Relaxed surfaces of SrZnO2 (Pnma)

Miller indices refer to the conventional cell with roughly a = 5.8 Å, b = 3.4 Å, c = 11.4 Å. A slab's termination, or an adsorbate's site, needn't be the most stable one. Unless it was free, the lattice is the bulk crystal's, which may come from another functional.

A (101) slab (16 O, 8 Sr and 8 Zn atoms), relaxed in RPBE:
32
Lattice="3.4066 0 0 0 13.0351 0 0 0 25.2576" pbc="T T F"
Zn 2.555 4.392 8.107
O 0.852 3.353 8.289
Sr 2.555 11.015 8.454
O 0.852 12.758 8.706
O 0.852 9.161 8.789
O 2.555 6.108 8.866
Zn 2.555 8.023 9.036
Sr 2.555 1.606 9.296
Sr 0.852 5.821 10.696
Zn 0.852 12.365 10.724
O 2.555 11.287 11.016
O 2.555 7.73 11.243
O 0.852 1.183 11.335
O 2.555 4.003 11.57
Sr 0.852 9.48 11.84
Zn 0.852 3.071 12.035
Zn 2.555 7.21 13.223
Sr 2.555 0.8 13.417
O 0.852 6.277 13.688
O 2.555 9.097 13.922
O 0.852 2.55 14.014
O 0.852 12.028 14.242
Zn 2.555 10.95 14.534
Sr 2.555 4.459 14.561
Sr 0.852 8.674 15.962
Zn 0.852 2.257 16.222
O 0.852 4.172 16.391
O 2.555 1.119 16.469
O 2.555 10.557 16.552
Sr 0.852 12.3 16.803
O 2.555 6.928 16.969
Zn 0.852 5.888 17.151

A (101) slab with F added as an adsorbate (1 F, 32 O, 16 Sr and 16 Zn atoms, net moment 0.8 μB), relaxed in RPBE with the first 40 atoms held:
65
Lattice="6.8131 0 0 0 13.0351 0 0 0 25.2576" pbc="T T F"
Zn 2.555 4.392 6.857
Zn 5.961 4.392 6.857
O 0.852 3.353 7.039
O 4.258 3.353 7.039
Sr 2.555 11.015 7.204
Sr 5.961 11.015 7.204
O 0.852 9.161 7.539
O 4.258 9.161 7.539
O 0.852 12.758 7.456
O 4.258 12.758 7.456
O 2.555 6.108 7.616
O 5.961 6.108 7.616
Zn 2.555 8.023 7.786
Zn 5.961 8.023 7.786
Sr 2.555 1.606 8.046
Sr 5.961 1.606 8.046
Sr 0.852 5.821 9.446
Sr 4.258 5.821 9.446
Zn 0.852 12.365 9.474
Zn 4.258 12.365 9.474
O 2.555 11.287 9.766
O 5.961 11.287 9.766
O 2.555 7.73 9.993
O 5.961 7.73 9.993
O 0.852 1.183 10.085
O 4.258 1.183 10.085
O 2.555 4.003 10.32
O 5.961 4.003 10.32
Sr 0.852 9.48 10.59
Sr 4.258 9.48 10.59
Zn 0.852 3.071 10.785
Zn 4.258 3.071 10.785
Zn 2.555 7.21 11.973
Zn 5.961 7.21 11.973
Sr 2.555 0.8 12.167
Sr 5.961 0.8 12.167
O 0.852 6.277 12.438
O 4.258 6.277 12.438
O 2.555 9.097 12.672
O 5.961 9.097 12.672
O 0.836 2.596 12.742
O 4.275 2.598 12.741
O 0.845 11.997 12.874
O 4.263 11.996 12.867
Sr 2.557 4.45 13.315
Sr 5.964 4.462 13.302
Zn 2.555 11.001 13.258
Zn 5.958 11.002 13.339
Sr 0.847 8.694 14.689
Sr 4.262 8.692 14.684
Zn 0.85 2.204 14.923
Zn 4.272 2.203 14.923
O 2.56 1.129 14.969
O 5.966 1.113 15.185
O 0.853 4.13 15.166
O 4.263 4.13 15.165
O 2.557 10.498 15.183
O 5.959 10.55 15.315
O 2.558 6.869 15.675
O 5.964 6.872 15.691
Zn 0.854 5.869 15.895
Zn 4.262 5.868 15.894
Sr 0.914 12.265 15.857
Sr 4.187 12.263 15.874
F 2.541 12.359 17.572

A (101) slab with F added as an adsorbate (1 F, 32 O, 16 Sr and 16 Zn atoms, net moment 0.7 μB), relaxed in RPBE with the first 40 atoms held:
65
Lattice="6.8131 0 0 0 13.0351 0 0 0 25.2576" pbc="T T F"
Zn 2.555 4.392 6.857
Zn 5.961 4.392 6.857
O 0.852 3.353 7.039
O 4.258 3.353 7.039
Sr 2.555 11.015 7.204
Sr 5.961 11.015 7.204
O 0.852 9.161 7.539
O 4.258 9.161 7.539
O 0.852 12.758 7.456
O 4.258 12.758 7.456
O 2.555 6.108 7.616
O 5.961 6.108 7.616
Zn 2.555 8.023 7.786
Zn 5.961 8.023 7.786
Sr 2.555 1.606 8.046
Sr 5.961 1.606 8.046
Sr 0.852 5.821 9.446
Sr 4.258 5.821 9.446
Zn 0.852 12.365 9.474
Zn 4.258 12.365 9.474
O 2.555 11.287 9.766
O 5.961 11.287 9.766
O 2.555 7.73 9.993
O 5.961 7.73 9.993
O 0.852 1.183 10.085
O 4.258 1.183 10.085
O 2.555 4.003 10.32
O 5.961 4.003 10.32
Sr 0.852 9.48 10.59
Sr 4.258 9.48 10.59
Zn 0.852 3.071 10.785
Zn 4.258 3.071 10.785
Zn 2.555 7.21 11.973
Zn 5.961 7.21 11.973
Sr 2.555 0.8 12.167
Sr 5.961 0.8 12.167
O 0.852 6.277 12.438
O 4.258 6.277 12.438
O 2.555 9.097 12.672
O 5.961 9.097 12.672
O 0.852 2.627 12.661
O 4.259 2.611 12.722
O 0.852 12.005 12.903
O 4.258 12.011 12.949
Sr 2.528 4.413 13.346
Sr 5.988 4.413 13.346
Zn 2.542 10.972 13.28
Zn 5.974 10.972 13.28
Sr 0.852 8.689 14.706
Sr 4.258 8.698 14.694
Zn 4.258 2.23 14.913
O 2.598 1.137 15.009
O 5.917 1.137 15.011
O 4.258 4.144 15.173
O 0.852 4.099 15.267
O 2.563 10.553 15.283
O 5.953 10.553 15.283
Zn 0.852 2.21 15.623
Sr 4.258 12.316 15.582
O 2.55 6.886 15.705
O 5.967 6.886 15.705
Sr 0.852 12.312 15.662
Zn 0.852 5.871 15.935
Zn 4.258 5.883 15.896
F 0.855 1.027 17.309
